Relaxed structures from a DFT study of the etch step *RhBr + *Br → RhBr2(g) (the Rh is an adatom, and takes Br from the terrace) on Rh(111) with 4.0 Br per nm² on its terrace

They can include metastable forms and reference structures, such as a clean host or a free molecule. Learned potentials proposed many of the starting structures, and made any amorphous part.

A slab (Br5Rh65), relaxed in r2SCAN+rVV10 with the first 32 atoms held:
70
Lattice="10.7142 0 0 -5.3571 9.2788 0 0 0 22.5" pbc="T T F"
Rh 0 1.546 6
Rh 2.679 1.546 6
Rh 5.357 1.546 6
Rh 8.036 1.546 6
Rh -1.339 3.866 6
Rh 1.339 3.866 6
Rh 4.018 3.866 6
Rh 6.696 3.866 6
Rh -2.679 6.186 6
Rh 0 6.186 6
Rh 2.679 6.186 6
Rh 5.357 6.186 6
Rh -4.018 8.506 6
Rh -1.339 8.506 6
Rh 1.339 8.506 6
Rh 4.018 8.506 6
Rh 1.339 0.773 8.187
Rh 4.018 0.773 8.187
Rh 6.696 0.773 8.187
Rh 9.375 0.773 8.187
Rh 0 3.093 8.187
Rh 2.679 3.093 8.187
Rh 5.357 3.093 8.187
Rh 8.036 3.093 8.187
Rh -1.339 5.413 8.187
Rh 1.339 5.413 8.187
Rh 4.018 5.413 8.187
Rh 6.696 5.413 8.187
Rh -2.679 7.732 8.187
Rh 0 7.732 8.187
Rh 2.679 7.732 8.187
Rh 5.357 7.732 8.187
Rh 2.682 0.001 10.322
Rh 8.038 -0.001 10.32
Rh 6.689 2.327 10.333
Rh -2.681 4.643 10.318
Rh 2.676 4.637 10.306
Rh 1.329 6.967 10.348
Rh 4.024 6.953 10.326
Rh -5.344 9.275 10.334
Rh -0.008 9.275 10.339
Rh 1.35 2.341 10.37
Rh 4.02 2.315 10.371
Rh 9.372 2.317 10.355
Rh 0.003 4.63 10.35
Rh 5.35 4.641 10.364
Rh -4.017 6.957 10.369
Rh -1.33 6.954 10.379
Rh 2.682 6.246 12.431
Rh -0.01 1.548 12.473
Rh 8.076 1.535 12.497
Rh 2.676 1.553 12.534
Rh 5.346 1.569 12.505
Rh -1.344 3.841 12.502
Rh 4.038 3.85 12.5
Rh 6.68 3.875 12.508
Rh -2.67 6.172 12.515
Rh 0.009 6.185 12.532
Rh -4.024 8.52 12.521
Rh -1.341 8.495 12.52
Rh 1.345 8.484 12.501
Rh 4.042 8.512 12.474
Rh 1.368 3.855 12.603
Rh 5.352 6.217 12.561
Br 6.727 0.745 14.517
Br 7.983 4.563 14.548
Rh 3.111 5.008 14.508
Br -2.684 9.273 14.563
Br 0.696 5.077 14.795
Br 5.014 6.392 15.06

A slab (Br5Rh65), relaxed in r2SCAN+rVV10 with the first 32 atoms held:
70
Lattice="10.7142 0 0 -5.3571 9.2788 0 0 0 22.5" pbc="T T F"
Rh 0 1.546 6
Rh 2.679 1.546 6
Rh 5.357 1.546 6
Rh 8.036 1.546 6
Rh -1.339 3.866 6
Rh 1.339 3.866 6
Rh 4.018 3.866 6
Rh 6.696 3.866 6
Rh -2.679 6.186 6
Rh 0 6.186 6
Rh 2.679 6.186 6
Rh 5.357 6.186 6
Rh -4.018 8.506 6
Rh -1.339 8.506 6
Rh 1.339 8.506 6
Rh 4.018 8.506 6
Rh 1.339 0.773 8.187
Rh 4.018 0.773 8.187
Rh 6.696 0.773 8.187
Rh 9.375 0.773 8.187
Rh 0 3.093 8.187
Rh 2.679 3.093 8.187
Rh 5.357 3.093 8.187
Rh 8.036 3.093 8.187
Rh -1.339 5.413 8.187
Rh 1.339 5.413 8.187
Rh 4.018 5.413 8.187
Rh 6.696 5.413 8.187
Rh -2.679 7.732 8.187
Rh 0 7.732 8.187
Rh 2.679 7.732 8.187
Rh 5.357 7.732 8.187
Rh 1.333 2.327 10.35
Rh 4.019 2.306 10.348
Rh 6.697 2.322 10.32
Rh 2.675 4.638 10.306
Rh 5.355 4.648 10.326
Rh -2.675 4.653 10.334
Rh -1.336 6.962 10.322
Rh -5.356 9.275 10.318
Rh -0.007 9.274 10.339
Rh 2.681 9.268 10.334
Rh 2.679 0.01 10.379
Rh 9.371 2.318 10.355
Rh 0.023 4.638 10.37
Rh -4.019 6.961 10.369
Rh 1.337 6.963 10.371
Rh 4.015 6.952 10.364
Rh 4.073 3.838 12.43
Rh -0.024 1.556 12.503
Rh 2.683 1.555 12.532
Rh 5.342 1.562 12.501
Rh 8.046 1.588 12.497
Rh -1.343 3.857 12.473
Rh 6.714 3.884 12.474
Rh -2.668 6.173 12.521
Rh 0.004 6.181 12.533
Rh 2.674 6.212 12.5
Rh -4.025 8.52 12.515
Rh -1.349 8.509 12.52
Rh 1.353 8.485 12.505
Rh 4.017 8.487 12.508
Rh 1.344 3.897 12.599
Rh 5.381 6.166 12.562
Br 6.686 0.812 14.518
Rh 3.218 4.828 14.506
Br 5.264 9.27 14.549
Br -1.346 6.958 14.563
Br 2.062 2.705 14.793
Br 5.373 5.775 15.06

A slab (Br5Rh65), relaxed in r2SCAN+rVV10 with the first 32 atoms held:
70
Lattice="10.7142 0 0 -5.3571 9.2788 0 0 0 22.5" pbc="T T F"
Rh 0 1.546 6
Rh 2.679 1.546 6
Rh 5.357 1.546 6
Rh 8.036 1.546 6
Rh -1.339 3.866 6
Rh 1.339 3.866 6
Rh 4.018 3.866 6
Rh 6.696 3.866 6
Rh -2.679 6.186 6
Rh 0 6.186 6
Rh 2.679 6.186 6
Rh 5.357 6.186 6
Rh -4.018 8.506 6
Rh -1.339 8.506 6
Rh 1.339 8.506 6
Rh 4.018 8.506 6
Rh 1.339 0.773 8.187
Rh 4.018 0.773 8.187
Rh 6.696 0.773 8.187
Rh 9.375 0.773 8.187
Rh 0 3.093 8.187
Rh 2.679 3.093 8.187
Rh 5.357 3.093 8.187
Rh 8.036 3.093 8.187
Rh -1.339 5.413 8.187
Rh 1.339 5.413 8.187
Rh 4.018 5.413 8.187
Rh 6.696 5.413 8.187
Rh -2.679 7.732 8.187
Rh 0 7.732 8.187
Rh 2.679 7.732 8.187
Rh 5.357 7.732 8.187
Rh 8.04 0.001 10.324
Rh -1.339 2.327 10.326
Rh 1.346 2.321 10.334
Rh 4.007 2.32 10.31
Rh 6.686 2.329 10.34
Rh 0.003 4.642 10.34
Rh -4.012 6.952 10.345
Rh -1.341 6.958 10.319
Rh 1.336 6.953 10.334
Rh 4.024 6.954 10.336
Rh 10.709 0.005 10.376
Rh 2.668 4.643 10.385
Rh 5.357 4.647 10.379
Rh 8.03 4.634 10.383
Rh -2.677 9.274 10.372
Rh -0.01 9.275 10.356
Rh 0.007 1.529 12.513
Rh 2.673 1.537 12.538
Rh 5.394 1.518 12.463
Rh 8.025 1.556 12.475
Rh -1.362 3.861 12.5
Rh 1.374 3.87 12.532
Rh 4.009 3.924 12.496
Rh -2.655 6.179 12.51
Rh 0.001 6.183 12.494
Rh 2.671 6.167 12.525
Rh 5.383 6.183 12.539
Rh -4.004 8.529 12.527
Rh -1.333 8.524 12.534
Rh 1.319 8.538 12.479
Rh 4.01 8.544 12.499
Rh 6.701 3.859 12.58
Rh 4.274 2.436 14.405
Br -0.014 3.066 14.529
Br 2.491 7.757 14.532
Br -1.205 6.947 14.566
Br 5.971 7.448 14.652
Br 6.397 3.5 15.076

A slab (Br5Rh65, net moment 3.6 μB), relaxed in r2SCAN+rVV10 with the first 32 atoms held:
70
Lattice="10.7142 0 0 -5.3571 9.2788 0 0 0 22.5" pbc="T T F"
Rh 0 1.546 6
Rh 2.679 1.546 6
Rh 5.357 1.546 6
Rh 8.036 1.546 6
Rh -1.339 3.866 6
Rh 1.339 3.866 6
Rh 4.018 3.866 6
Rh 6.696 3.866 6
Rh -2.679 6.186 6
Rh 0 6.186 6
Rh 2.679 6.186 6
Rh 5.357 6.186 6
Rh -4.018 8.506 6
Rh -1.339 8.506 6
Rh 1.339 8.506 6
Rh 4.018 8.506 6
Rh 1.339 0.773 8.187
Rh 4.018 0.773 8.187
Rh 6.696 0.773 8.187
Rh 9.375 0.773 8.187
Rh 0 3.093 8.187
Rh 2.679 3.093 8.187
Rh 5.357 3.093 8.187
Rh 8.036 3.093 8.187
Rh -1.339 5.413 8.187
Rh 1.339 5.413 8.187
Rh 4.018 5.413 8.187
Rh 6.696 5.413 8.187
Rh -2.679 7.732 8.187
Rh 0 7.732 8.187
Rh 2.679 7.732 8.187
Rh 5.357 7.732 8.187
Rh 8.039 0.001 10.328
Rh -1.34 2.325 10.329
Rh 1.346 2.32 10.337
Rh 4.006 2.319 10.314
Rh 6.686 2.329 10.343
Rh 0.002 4.642 10.343
Rh -4.012 6.952 10.347
Rh -1.342 6.958 10.324
Rh 1.336 6.953 10.336
Rh 4.024 6.954 10.338
Rh 10.708 0.005 10.382
Rh 2.667 4.643 10.39
Rh 5.357 4.647 10.382
Rh 8.03 4.633 10.387
Rh -2.678 9.273 10.377
Rh -0.009 9.274 10.36
Rh 0.006 1.528 12.516
Rh 2.672 1.537 12.541
Rh 5.393 1.518 12.468
Rh 8.024 1.557 12.479
Rh -1.362 3.861 12.502
Rh 1.372 3.871 12.533
Rh 4.009 3.922 12.499
Rh -2.658 6.179 12.514
Rh 0 6.182 12.496
Rh 2.672 6.166 12.527
Rh 5.381 6.181 12.54
Rh -4.006 8.527 12.531
Rh -1.334 8.522 12.538
Rh 1.318 8.538 12.483
Rh 4.009 8.543 12.5
Rh 6.701 3.861 12.583
Rh 4.273 2.433 14.409
Br -0.014 3.066 14.534
Br 2.497 7.758 14.535
Br -1.193 6.955 14.571
Br 5.98 7.436 14.656
Br 6.397 3.499 15.078

A slab (Br3Rh64, net moment 2.3 μB), relaxed in r2SCAN+rVV10 with the first 32 atoms held:
67
Lattice="10.7142 0 0 -5.3571 9.2788 0 0 0 22.5" pbc="T T F"
Rh 0 1.546 6
Rh 2.679 1.546 6
Rh 5.357 1.546 6
Rh 8.036 1.546 6
Rh -1.339 3.866 6
Rh 1.339 3.866 6
Rh 4.018 3.866 6
Rh 6.696 3.866 6
Rh -2.679 6.186 6
Rh 0 6.186 6
Rh 2.679 6.186 6
Rh 5.357 6.186 6
Rh -4.018 8.506 6
Rh -1.339 8.506 6
Rh 1.339 8.506 6
Rh 4.018 8.506 6
Rh 1.339 0.773 8.187
Rh 4.018 0.773 8.187
Rh 6.696 0.773 8.187
Rh 9.375 0.773 8.187
Rh 0 3.093 8.187
Rh 2.679 3.093 8.187
Rh 5.357 3.093 8.187
Rh 8.036 3.093 8.187
Rh -1.339 5.413 8.187
Rh 1.339 5.413 8.187
Rh 4.018 5.413 8.187
Rh 6.696 5.413 8.187
Rh -2.679 7.732 8.187
Rh 0 7.732 8.187
Rh 2.679 7.732 8.187
Rh 5.357 7.732 8.187
Rh 2.669 -0.001 10.342
Rh -1.338 2.321 10.337
Rh 1.335 2.321 10.333
Rh 4.013 2.32 10.329
Rh 6.701 2.324 10.33
Rh -0.001 4.639 10.337
Rh 5.355 4.65 10.341
Rh -4.018 6.959 10.326
Rh -1.343 6.95 10.346
Rh 1.338 6.957 10.336
Rh 4.022 6.954 10.345
Rh 2.682 9.276 10.332
Rh 10.708 0.005 10.398
Rh -2.663 4.642 10.372
Rh 2.663 4.648 10.384
Rh 0.008 9.266 10.353
Rh 0.006 1.525 12.521
Rh 2.707 1.542 12.489
Rh 5.348 1.557 12.486
Rh 8.004 1.562 12.484
Rh 4.027 3.85 12.49
Rh 6.683 3.838 12.482
Rh -1.372 3.88 12.523
Rh 1.376 3.877 12.525
Rh -2.668 6.183 12.536
Rh -0.017 6.199 12.487
Rh 2.679 6.152 12.522
Rh 5.364 6.159 12.526
Rh -4.004 8.52 12.532
Rh -1.326 8.525 12.481
Rh 1.297 8.533 12.519
Rh 4.022 8.531 12.508
Br -0.001 3.095 14.526
Br 2.652 7.742 14.523
Br -3.995 6.971 14.559

A slab (Br3Rh64, net moment 2.9 μB), relaxed in r2SCAN+rVV10 with the first 32 atoms held:
67
Lattice="10.7142 0 0 -5.3571 9.2788 0 0 0 22.5" pbc="T T F"
Rh 0 1.546 6
Rh 2.679 1.546 6
Rh 5.357 1.546 6
Rh 8.036 1.546 6
Rh -1.339 3.866 6
Rh 1.339 3.866 6
Rh 4.018 3.866 6
Rh 6.696 3.866 6
Rh -2.679 6.186 6
Rh 0 6.186 6
Rh 2.679 6.186 6
Rh 5.357 6.186 6
Rh -4.018 8.506 6
Rh -1.339 8.506 6
Rh 1.339 8.506 6
Rh 4.018 8.506 6
Rh 1.339 0.773 8.187
Rh 4.018 0.773 8.187
Rh 6.696 0.773 8.187
Rh 9.375 0.773 8.187
Rh 0 3.093 8.187
Rh 2.679 3.093 8.187
Rh 5.357 3.093 8.187
Rh 8.036 3.093 8.187
Rh -1.339 5.413 8.187
Rh 1.339 5.413 8.187
Rh 4.018 5.413 8.187
Rh 6.696 5.413 8.187
Rh -2.679 7.732 8.187
Rh 0 7.732 8.187
Rh 2.679 7.732 8.187
Rh 5.357 7.732 8.187
Rh 2.678 0.002 10.338
Rh 8.035 0.004 10.33
Rh -1.339 2.321 10.334
Rh 1.341 2.318 10.338
Rh 4.016 2.318 10.337
Rh 6.696 2.32 10.334
Rh -0.001 4.639 10.334
Rh 5.358 4.639 10.334
Rh -4.017 6.959 10.334
Rh -1.34 6.959 10.334
Rh 1.335 6.957 10.33
Rh 4.022 6.957 10.33
Rh 0.015 0.009 10.384
Rh 5.342 0.009 10.384
Rh -2.679 4.639 10.409
Rh 2.678 4.622 10.383
Rh -0.01 1.51 12.524
Rh 2.678 1.546 12.487
Rh 5.367 1.51 12.524
Rh 8.036 1.514 12.485
Rh -1.36 3.878 12.521
Rh 1.366 3.893 12.524
Rh 3.991 3.893 12.523
Rh 6.717 3.878 12.521
Rh -2.679 6.162 12.521
Rh 0.028 6.202 12.485
Rh 2.678 6.204 12.491
Rh 5.329 6.202 12.485
Rh -4.055 8.515 12.524
Rh -1.302 8.515 12.523
Rh 1.355 8.496 12.491
Rh 4.002 8.496 12.491
Br -0.001 3.094 14.529
Br 5.359 3.094 14.529
Br -2.677 7.73 14.529

A slab (Br3Rh64, net moment 2.4 μB), relaxed in r2SCAN+rVV10 with the first 32 atoms held:
67
Lattice="10.7142 0 0 -5.3571 9.2788 0 0 0 22.5" pbc="T T F"
Rh 0 1.546 6
Rh 2.679 1.546 6
Rh 5.357 1.546 6
Rh 8.036 1.546 6
Rh -1.339 3.866 6
Rh 1.339 3.866 6
Rh 4.018 3.866 6
Rh 6.696 3.866 6
Rh -2.679 6.186 6
Rh 0 6.186 6
Rh 2.679 6.186 6
Rh 5.357 6.186 6
Rh -4.018 8.506 6
Rh -1.339 8.506 6
Rh 1.339 8.506 6
Rh 4.018 8.506 6
Rh 1.339 0.773 8.187
Rh 4.018 0.773 8.187
Rh 6.696 0.773 8.187
Rh 9.375 0.773 8.187
Rh 0 3.093 8.187
Rh 2.679 3.093 8.187
Rh 5.357 3.093 8.187
Rh 8.036 3.093 8.187
Rh -1.339 5.413 8.187
Rh 1.339 5.413 8.187
Rh 4.018 5.413 8.187
Rh 6.696 5.413 8.187
Rh -2.679 7.732 8.187
Rh 0 7.732 8.187
Rh 2.679 7.732 8.187
Rh 5.357 7.732 8.187
Rh 5.353 0.007 10.342
Rh 8.039 0.007 10.342
Rh 10.713 -0.001 10.329
Rh 1.339 2.322 10.334
Rh 6.696 2.321 10.329
Rh -0.004 4.637 10.331
Rh 2.682 4.637 10.331
Rh 5.365 4.637 10.349
Rh 8.028 4.636 10.348
Rh -1.341 6.957 10.332
Rh 4.019 6.958 10.332
Rh -2.677 9.278 10.329
Rh 4.026 2.33 10.372
Rh 9.367 2.33 10.373
Rh 1.339 6.948 10.379
Rh 6.696 6.942 10.384
Rh 0.014 1.53 12.494
Rh 2.664 1.53 12.493
Rh 5.34 1.526 12.536
Rh 8.053 1.527 12.535
Rh -1.313 3.835 12.51
Rh 1.339 3.834 12.483
Rh 3.991 3.836 12.511
Rh 6.696 3.857 12.518
Rh -2.701 6.219 12.525
Rh 0.025 6.211 12.516
Rh 2.653 6.211 12.516
Rh 5.379 6.219 12.524
Rh -4.018 8.522 12.492
Rh -1.349 8.529 12.485
Rh 1.339 8.495 12.478
Rh 4.028 8.529 12.485
Br -1.313 5.431 14.522
Br 3.993 5.432 14.522
Br 6.698 2.278 14.561

A slab (Br5Rh65, net moment 3.2 μB), relaxed in r2SCAN+rVV10 with the first 32 atoms held:
70
Lattice="10.7142 0 0 -5.3571 9.2788 0 0 0 22.5" pbc="T T F"
Rh 0 1.546 6
Rh 2.679 1.546 6
Rh 5.357 1.546 6
Rh 8.036 1.546 6
Rh -1.339 3.866 6
Rh 1.339 3.866 6
Rh 4.018 3.866 6
Rh 6.696 3.866 6
Rh -2.679 6.186 6
Rh 0 6.186 6
Rh 2.679 6.186 6
Rh 5.357 6.186 6
Rh -4.018 8.506 6
Rh -1.339 8.506 6
Rh 1.339 8.506 6
Rh 4.018 8.506 6
Rh 1.339 0.773 8.187
Rh 4.018 0.773 8.187
Rh 6.696 0.773 8.187
Rh 9.375 0.773 8.187
Rh 0 3.093 8.187
Rh 2.679 3.093 8.187
Rh 5.357 3.093 8.187
Rh 8.036 3.093 8.187
Rh -1.339 5.413 8.187
Rh 1.339 5.413 8.187
Rh 4.018 5.413 8.187
Rh 6.696 5.413 8.187
Rh -2.679 7.732 8.187
Rh 0 7.732 8.187
Rh 2.679 7.732 8.187
Rh 5.357 7.732 8.187
Rh -0.002 0.002 10.324
Rh 2.671 0.001 10.343
Rh 5.353 0 10.329
Rh -1.331 2.321 10.341
Rh -2.677 4.641 10.329
Rh 2.679 4.639 10.325
Rh -4.017 6.962 10.35
Rh 1.326 6.957 10.34
Rh 4.007 6.96 10.344
Rh 8.037 0.007 10.365
Rh 1.347 2.32 10.381
Rh 4.015 2.331 10.35
Rh 6.684 2.312 10.35
Rh -0.009 4.632 10.37
Rh 5.364 4.635 10.361
Rh -1.335 6.967 10.369
Rh 0.012 1.55 12.523
Rh 5.366 1.549 12.502
Rh 8.016 1.519 12.502
Rh 2.66 1.579 12.51
Rh -1.331 3.872 12.505
Rh 1.328 3.863 12.524
Rh 4.023 3.888 12.541
Rh 6.675 3.895 12.506
Rh -2.691 6.205 12.494
Rh 2.674 6.222 12.479
Rh 5.349 6.179 12.48
Rh -4.035 8.486 12.52
Rh -1.349 8.481 12.503
Rh 1.348 8.509 12.487
Rh 4.002 8.493 12.525
Rh 0.001 6.2 12.581
Br 4.025 0.756 14.518
Br 7.989 3.067 14.521
Rh 1.676 5.298 14.565
Br 5.335 9.259 14.562
Br 3.906 4.436 14.988
Br -0.537 6.204 15.051

A slab (Br5Rh65, net moment 2.2 μB), relaxed in r2SCAN+rVV10 with the first 32 atoms held:
70
Lattice="10.7142 0 0 -5.3571 9.2788 0 0 0 22.5" pbc="T T F"
Rh 0 1.546 6
Rh 2.679 1.546 6
Rh 5.357 1.546 6
Rh 8.036 1.546 6
Rh -1.339 3.866 6
Rh 1.339 3.866 6
Rh 4.018 3.866 6
Rh 6.696 3.866 6
Rh -2.679 6.186 6
Rh 0 6.186 6
Rh 2.679 6.186 6
Rh 5.357 6.186 6
Rh -4.018 8.506 6
Rh -1.339 8.506 6
Rh 1.339 8.506 6
Rh 4.018 8.506 6
Rh 1.339 0.773 8.187
Rh 4.018 0.773 8.187
Rh 6.696 0.773 8.187
Rh 9.375 0.773 8.187
Rh 0 3.093 8.187
Rh 2.679 3.093 8.187
Rh 5.357 3.093 8.187
Rh 8.036 3.093 8.187
Rh -1.339 5.413 8.187
Rh 1.339 5.413 8.187
Rh 4.018 5.413 8.187
Rh 6.696 5.413 8.187
Rh -2.679 7.732 8.187
Rh 0 7.732 8.187
Rh 2.679 7.732 8.187
Rh 5.357 7.732 8.187
Rh 2.679 0.002 10.322
Rh 1.352 2.326 10.338
Rh 9.363 2.316 10.347
Rh -2.682 4.647 10.324
Rh 0.003 4.647 10.345
Rh 2.685 4.634 10.336
Rh -4.021 6.963 10.339
Rh -0.006 9.275 10.344
Rh 2.675 9.276 10.325
Rh 5.36 9.271 10.334
Rh 4.023 2.321 10.386
Rh 6.688 2.335 10.354
Rh 5.345 4.631 10.358
Rh 4.027 6.942 10.361
Rh -1.335 6.956 10.383
Rh 1.339 6.966 10.375
Rh -0.025 1.55 12.47
Rh 2.653 1.548 12.517
Rh 5.347 1.567 12.504
Rh 8.074 1.561 12.517
Rh -1.335 3.847 12.482
Rh 1.278 3.808 12.48
Rh 6.702 3.857 12.507
Rh -2.653 6.187 12.486
Rh 5.327 6.211 12.523
Rh 2.705 6.251 12.496
Rh -4.046 8.527 12.516
Rh -1.354 8.505 12.516
Rh 1.348 8.492 12.511
Rh 4.033 8.508 12.482
Rh 3.983 3.862 12.609
Rh 0.004 6.184 12.61
Br 6.735 0.778 14.526
Rh 1.911 5.05 14.504
Br 6.774 5.443 14.508
Br -2.72 9.266 14.559
Br 3.804 3.664 15.124
Br -0.112 6.223 15.125

A slab (Br5Rh65, net moment 3.1 μB), relaxed in r2SCAN+rVV10 with the first 32 atoms held:
70
Lattice="10.7142 0 0 -5.3571 9.2788 0 0 0 22.5" pbc="T T F"
Rh 0 1.546 6
Rh 2.679 1.546 6
Rh 5.357 1.546 6
Rh 8.036 1.546 6
Rh -1.339 3.866 6
Rh 1.339 3.866 6
Rh 4.018 3.866 6
Rh 6.696 3.866 6
Rh -2.679 6.186 6
Rh 0 6.186 6
Rh 2.679 6.186 6
Rh 5.357 6.186 6
Rh -4.018 8.506 6
Rh -1.339 8.506 6
Rh 1.339 8.506 6
Rh 4.018 8.506 6
Rh 1.339 0.773 8.187
Rh 4.018 0.773 8.187
Rh 6.696 0.773 8.187
Rh 9.375 0.773 8.187
Rh 0 3.093 8.187
Rh 2.679 3.093 8.187
Rh 5.357 3.093 8.187
Rh 8.036 3.093 8.187
Rh -1.339 5.413 8.187
Rh 1.339 5.413 8.187
Rh 4.018 5.413 8.187
Rh 6.696 5.413 8.187
Rh -2.679 7.732 8.187
Rh 0 7.732 8.187
Rh 2.679 7.732 8.187
Rh 5.357 7.732 8.187
Rh -1.339 2.321 10.327
Rh 4.017 2.32 10.327
Rh -2.676 4.636 10.329
Rh 0.005 4.637 10.349
Rh 2.674 4.637 10.349
Rh 5.355 4.636 10.33
Rh 1.339 6.965 10.337
Rh 6.696 6.955 10.329
Rh -2.678 9.275 10.327
Rh 5.356 9.275 10.327
Rh 1.339 2.317 10.377
Rh 6.696 2.312 10.409
Rh -1.342 6.963 10.387
Rh 4.021 6.963 10.387
Rh 0.009 9.273 10.355
Rh 2.67 9.274 10.354
Rh 0.026 1.551 12.488
Rh 2.652 1.551 12.487
Rh 5.373 1.559 12.527
Rh 8.02 1.559 12.527
Rh 6.697 3.835 12.523
Rh -1.341 3.863 12.482
Rh 4.02 3.863 12.481
Rh -2.654 6.191 12.516
Rh -0.035 6.168 12.508
Rh 2.714 6.168 12.507
Rh 5.332 6.192 12.516
Rh -4.018 8.491 12.473
Rh -1.347 8.471 12.516
Rh 4.025 8.471 12.515
Rh 1.339 3.853 12.617
Rh 1.339 8.489 12.58
Br 3.918 0.799 14.513
Br 9.474 0.799 14.513
Br 6.697 5.411 14.533
Rh 1.341 5.825 14.547
Br 1.341 3.487 15.124
Br 1.34 8.163 15.104
